Relaxed point defects in MgMoO4 (P2/c)

Each is one defect in a periodic cell, named by the atoms that it adds and removes. Nearby atoms may have rearranged, and its site needn't be the most stable one. Unless it was free, the lattice is the bulk crystal's, which may come from another functional.

One interstitial Na atom (Mg16Mo16NaO64, charge +1), loosely relaxed in r2SCAN:
97
Lattice="9.3801 -5.7002 0.0075 -9.3801 -5.7002 -0.0075 0.0024 -5.7002 -9.7688" pbc="T T T"
O 1.28 -14.891 -9.477
O -3.367 -9.174 -9.476
O 1.306 -9.204 -9.501
O 6.038 -9.201 -9.45
O -3.573 -12.105 -9.3
O 1.132 -12.137 -9.276
O 5.833 -12.077 -9.302
O 1.146 -6.456 -9.267
Mo -2.395 -13.208 -8.57
Mg -0.011 -10.459 -8.581
Mg -4.697 -10.37 -8.564
Mg 4.683 -10.403 -8.555
Mo -2.372 -7.488 -8.589
Mg -0.006 -16.155 -8.533
Mo 2.358 -13.192 -8.529
Mo 2.381 -7.508 -8.546
O -1.16 -12.153 -7.851
O -5.822 -12.107 -7.824
O 3.533 -12.079 -7.81
O -1.146 -6.435 -7.842
O 3.326 -9.203 -7.66
O -1.322 -14.901 -7.616
O -6.029 -9.176 -7.65
O -1.296 -9.188 -7.641
O -3.358 -7.928 -7.066
O 1.341 -13.698 -7.03
O 1.349 -7.981 -7.008
O 6.008 -7.959 -7.047
O 1.106 -10.789 -6.874
O -3.567 -10.654 -6.864
O 5.83 -10.717 -6.86
O 1.156 -5.071 -6.861
Mo 2.277 -9.684 -6.167
Mo -2.29 -9.625 -6.158
Mg -4.736 -6.712 -6.166
Mg 0 -6.705 -6.183
Mg -0.034 -12.52 -6.149
Mo -7.03 -9.685 -6.118
Mo 7.055 -9.674 -6.105
Mg 4.77 -6.634 -6.15
O -1.226 -10.816 -5.494
O -5.819 -10.764 -5.376
O 3.511 -10.7 -5.39
O -1.142 -5.08 -5.373
O -5.962 -8.027 -5.184
O -1.311 -7.982 -5.165
O 8.023 -8.009 -5.183
O 3.482 -7.922 -5.192
O 1.349 -9.184 -4.641
O 6.003 -9.214 -4.594
O -3.362 -9.119 -4.563
O 1.346 -3.585 -4.607
O 1.192 -12.319 -4.525
O -3.647 -6.345 -4.469
O 1.177 -6.583 -4.369
O 5.847 -6.387 -4.402
Na -0.013 -10.747 -3.678
Mg -4.661 -10.399 -3.672
Mg 4.642 -10.401 -3.676
Mg -0.007 -8.122 -3.674
Mo -6.991 -7.559 -3.68
Mo 6.973 -7.557 -3.667
Mo -2.635 -7.519 -3.67
Mo 2.62 -7.518 -3.679
Mg -0.009 -4.783 -3.675
O -1.193 -6.582 -2.98
O -5.862 -6.39 -2.947
O 3.63 -6.344 -2.88
O -6.022 -9.214 -2.754
O 3.343 -9.12 -2.786
O 8.17 -6.618 -2.814
O -1.365 -9.181 -2.707
O -1.364 -3.585 -2.741
O 1.295 -7.982 -2.183
O 5.943 -8.026 -2.164
O -3.499 -7.921 -2.156
O 1.341 -2.309 -2.156
O -3.578 -5.063 -1.979
O 1.123 -5.081 -1.976
O 5.852 -4.998 -1.95
O 1.206 -10.814 -1.859
Mo -2.295 -9.682 -1.18
Mo 2.27 -9.627 -1.189
Mg -0.017 -6.705 -1.166
Mg 4.717 -6.711 -1.181
Mg -4.787 -6.638 -1.198
Mo -2.366 -3.985 -1.237
Mo 2.305 -3.975 -1.234
Mg 0.018 -1.116 -1.198
O -1.124 -10.786 -0.473
O -1.174 -5.071 -0.485
O -5.832 -4.956 -0.493
O 3.53 -5.018 -0.481
O -1.366 -7.979 -0.339
O 3.341 -7.93 -0.283
O -1.357 -2.296 -0.319
O 3.355 -2.262 -0.292

One interstitial Na atom (Mg16Mo16NaO64, charge -1), loosely relaxed in r2SCAN:
97
Lattice="9.3801 -5.7002 0.0075 -9.3801 -5.7002 -0.0075 0.0024 -5.7002 -9.7688" pbc="T T T"
O 1.308 -14.886 -9.461
O -3.375 -9.178 -9.48
O 1.307 -9.198 -9.493
O 6.028 -9.194 -9.447
O -3.566 -12.117 -9.287
O 1.129 -12.127 -9.277
O 5.831 -12.094 -9.284
O 1.132 -6.439 -9.276
Mg -0.01 -16.145 -8.559
Mo -2.369 -13.219 -8.557
Mg -4.697 -10.405 -8.564
Mg -0.006 -10.448 -8.556
Mg 4.682 -10.41 -8.555
Mo -2.36 -7.507 -8.575
Mo 2.355 -7.52 -8.559
Mo 2.346 -13.211 -8.545
O -5.83 -12.12 -7.835
O -1.145 -12.137 -7.843
O 3.536 -12.098 -7.828
O -1.143 -6.426 -7.841
O -1.323 -9.186 -7.657
O 3.336 -9.196 -7.662
O -1.322 -14.895 -7.624
O -6.021 -9.181 -7.646
O -3.369 -7.936 -7.052
O 1.341 -13.689 -7.023
O 1.331 -7.973 -7.027
O 6.01 -7.973 -7.024
O 1.114 -10.751 -6.854
O -3.588 -10.679 -6.866
O 5.825 -10.725 -6.868
O 1.145 -5.05 -6.872
Mg -0.018 -12.479 -6.151
Mg -4.754 -6.713 -6.171
Mg 0.014 -6.683 -6.18
Mg 4.73 -6.674 -6.15
Mo -7.026 -9.683 -6.114
Mo 7.037 -9.667 -6.112
Mo -2.322 -9.632 -6.147
Mo 2.31 -9.642 -6.132
O -1.224 -10.805 -5.493
O -5.822 -10.776 -5.375
O 3.521 -10.736 -5.395
O -1.147 -5.063 -5.379
O -5.974 -8.034 -5.187
O -1.317 -7.971 -5.168
O 3.445 -7.969 -5.225
O 8.036 -7.999 -5.185
O 1.334 -9.181 -4.616
O 6.001 -9.216 -4.594
O -3.376 -9.14 -4.568
O 1.343 -3.583 -4.589
O 1.185 -12.313 -4.517
O -3.656 -6.335 -4.48
O 1.151 -6.565 -4.41
O 5.843 -6.412 -4.409
Na -0.014 -10.729 -3.678
Mg -4.655 -10.416 -3.667
Mg 4.637 -10.418 -3.681
Mg -0.009 -8.085 -3.675
Mo -7.005 -7.566 -3.675
Mo 6.989 -7.566 -3.672
Mo -2.622 -7.505 -3.7
Mg -0.01 -4.816 -3.674
Mo 2.608 -7.506 -3.649
O -1.169 -6.561 -2.94
O -5.857 -6.414 -2.94
O 3.641 -6.335 -2.87
O -1.203 -12.31 -2.827
O -6.019 -9.218 -2.755
O 3.359 -9.142 -2.78
O -1.361 -3.58 -2.761
O -1.353 -9.178 -2.731
O 1.302 -7.971 -2.182
O 5.957 -8.031 -2.16
O 1.329 -2.301 -2.153
O -3.463 -7.964 -2.123
O -3.576 -5.075 -1.98
O 1.128 -5.066 -1.969
O 1.204 -10.806 -1.859
O 5.841 -5.031 -1.944
Mo -2.327 -9.639 -1.213
Mo 2.302 -9.636 -1.202
Mg -4.749 -6.676 -1.195
Mg -0.031 -6.684 -1.169
Mg 4.735 -6.712 -1.177
Mo -2.372 -3.981 -1.242
Mo 2.323 -3.968 -1.228
Mg 0.002 -1.075 -1.197
O -1.131 -10.748 -0.492
O -5.812 -4.982 -0.491
O -1.163 -5.049 -0.477
O 3.536 -5.027 -0.473
O -1.349 -7.97 -0.322
O 3.352 -7.938 -0.298
O -1.356 -2.286 -0.324
O 3.352 -2.276 -0.315

One interstitial Na atom (Mg16Mo16NaO64, atomic moments summing to 0.9 μB), loosely relaxed in r2SCAN:
97
Lattice="9.3801 -5.7002 0.0075 -9.3801 -5.7002 -0.0075 0.0024 -5.7002 -9.7688" pbc="T T T"
O 1.297 -14.889 -9.471
O -3.37 -9.176 -9.477
O 1.306 -9.2 -9.498
O 6.034 -9.196 -9.446
O -3.567 -12.111 -9.292
O 1.131 -12.133 -9.276
O 5.83 -12.087 -9.294
O 1.138 -6.446 -9.275
Mg -0.01 -16.151 -8.554
Mo -2.381 -13.212 -8.562
Mg -0.007 -10.451 -8.565
Mg -4.697 -10.387 -8.563
Mg 4.683 -10.404 -8.555
Mo -2.37 -7.497 -8.581
Mo 2.368 -7.511 -8.554
Mo 2.354 -13.198 -8.537
O -5.827 -12.112 -7.831
O -1.151 -12.146 -7.843
O 3.533 -12.088 -7.815
O -1.145 -6.433 -7.844
O 3.331 -9.197 -7.663
O -1.321 -14.9 -7.618
O -6.027 -9.177 -7.647
O -1.313 -9.189 -7.648
O -3.365 -7.931 -7.062
O 1.34 -13.691 -7.027
O 1.338 -7.975 -7.026
O 6.01 -7.967 -7.035
O 1.117 -10.761 -6.862
O -3.578 -10.67 -6.864
O 5.827 -10.721 -6.865
O 1.149 -5.058 -6.872
Mg -4.743 -6.711 -6.164
Mg 0.009 -6.697 -6.18
Mg -0.026 -12.497 -6.149
Mo -7.034 -9.685 -6.116
Mo 2.299 -9.654 -6.143
Mo 7.047 -9.673 -6.109
Mo -2.308 -9.633 -6.15
Mg 4.742 -6.662 -6.147
O -1.222 -10.813 -5.491
O -5.823 -10.767 -5.378
O 3.516 -10.716 -5.39
O -1.147 -5.075 -5.379
O -5.973 -8.029 -5.186
O -1.311 -7.98 -5.173
O 8.029 -8.006 -5.187
O 3.459 -7.949 -5.217
O 1.34 -9.182 -4.627
O 6.006 -9.216 -4.593
O -3.368 -9.14 -4.57
O 1.34 -3.586 -4.599
O 1.186 -12.317 -4.519
O -3.659 -6.332 -4.471
O 1.157 -6.57 -4.4
O 5.846 -6.402 -4.407
Na -0.01 -10.736 -3.675
Mg -4.657 -10.406 -3.67
Mg 4.642 -10.407 -3.676
Mg -0.01 -8.096 -3.674
Mo -6.998 -7.562 -3.675
Mo 6.981 -7.562 -3.672
Mo -2.627 -7.508 -3.7
Mo 2.609 -7.508 -3.655
Mg -0.01 -4.818 -3.674
O -1.171 -6.571 -2.947
O -5.863 -6.402 -2.941
O 3.64 -6.334 -2.878
O -1.204 -12.317 -2.83
O -6.025 -9.217 -2.755
O 3.351 -9.139 -2.779
O -1.359 -3.586 -2.751
O -1.357 -9.182 -2.722
O 1.296 -7.979 -2.177
O 5.954 -8.028 -2.162
O 1.334 -2.305 -2.153
O -3.472 -7.95 -2.127
O -3.575 -5.066 -1.975
O 1.128 -5.075 -1.969
O 1.205 -10.812 -1.859
O 5.845 -5.017 -1.948
Mo -2.319 -9.652 -1.206
Mo 2.29 -9.633 -1.198
Mg -4.756 -6.664 -1.201
Mg -0.029 -6.697 -1.169
Mg 4.726 -6.71 -1.185
Mo -2.363 -3.983 -1.24
Mo 2.314 -3.972 -1.231
Mg 0.007 -1.094 -1.199
O -1.134 -10.758 -0.487
O -1.167 -5.057 -0.477
O -5.821 -4.971 -0.492
O 3.534 -5.021 -0.475
O -1.354 -7.975 -0.32
O 3.348 -7.931 -0.287
O -1.358 -2.291 -0.322
O 3.353 -2.266 -0.304
